Relaxed surfaces of ZrN3Y2 (P-3m1)

Miller indices refer to the conventional cell with roughly a = 3.4 Å, c = 8.3 Å. A slab's termination, or an adsorbate's site, needn't be the most stable one. Unless it was free, the lattice is the bulk crystal's, which may come from another functional.

A (01-12) slab (15 N, 10 Y and 5 Zr atoms), relaxed in r2SCAN:
30
Lattice="3.3661 0 0 0 10.1608 0 0 0 24.997" pbc="T T F"
N 0 3.386 7.721
Y 1.683 5.099 7.72
Y 1.683 1.675 7.761
N 0 6.961 7.758
Zr 1.683 8.501 7.941
N 0 10.062 7.859
N 1.683 5.075 10.035
N 1.683 8.556 10.032
N 1.683 1.598 10.111
Y 0 3.352 10.126
Y 0 6.753 10.143
Zr 0 0.046 10.173
N 0 0.072 12.444
Zr 1.683 1.673 12.499
Y 1.683 5.022 12.512
N 0 6.753 12.499
Y 1.683 8.484 12.485
N 0 3.274 12.553
Zr 0 3.299 14.824
N 1.683 1.748 14.886
Y 0 6.753 14.854
Y 0 10.154 14.871
N 1.683 4.95 14.965
N 1.683 8.431 14.962
N 0 3.444 17.138
Zr 1.683 5.005 17.056
Y 1.683 1.67 17.236
N 0 6.545 17.239
Y 1.683 8.407 17.277
N 0 10.121 17.276

A (01-13) slab (18 N, 12 Y and 6 Zr atoms), relaxed in r2SCAN with the first 14 atoms held:
36
Lattice="3.3661 0 0 -1.683 12.0719 0 0 0 26.9459" pbc="T T F"
N 0 10.5 11.258
Y 1.683 8.768 11.669
N 0 7.092 12.021
Y 1.683 5.416 12.372
N 0 3.683 12.783
Zr 1.683 2.112 13.025
N 0 0.54 13.267
Y 0 10.879 13.679
N 1.683 9.204 14.03
Y 0 7.528 14.382
N 1.683 5.795 14.793
Zr 0 4.224 15.035
N 1.683 2.652 15.277
Y 0 0.919 15.688
Y 1.683 4.276 7.648
N 0 2.79 8.011
Y 1.683 1.088 8.427
N 1.683 11.53 8.82
Zr 0 10.033 9.201
N 1.683 8.499 9.347
Y 0 6.759 9.586
N 1.683 4.975 9.841
Y 0 3.312 10.375
N 1.683 1.574 10.724
Zr 0 0.053 11.072
N 0 11.33 16.094
Y 1.683 9.67 16.347
N 0 7.895 16.788
Zr 1.683 6.257 17.147
N 0 4.704 17.214
Y 1.683 3.012 17.687
N 0 1.39 18.012
Y 0 11.749 18.405
N 1.683 10.058 18.671
Zr 0 8.361 18.866
N 1.683 7.12 19.031
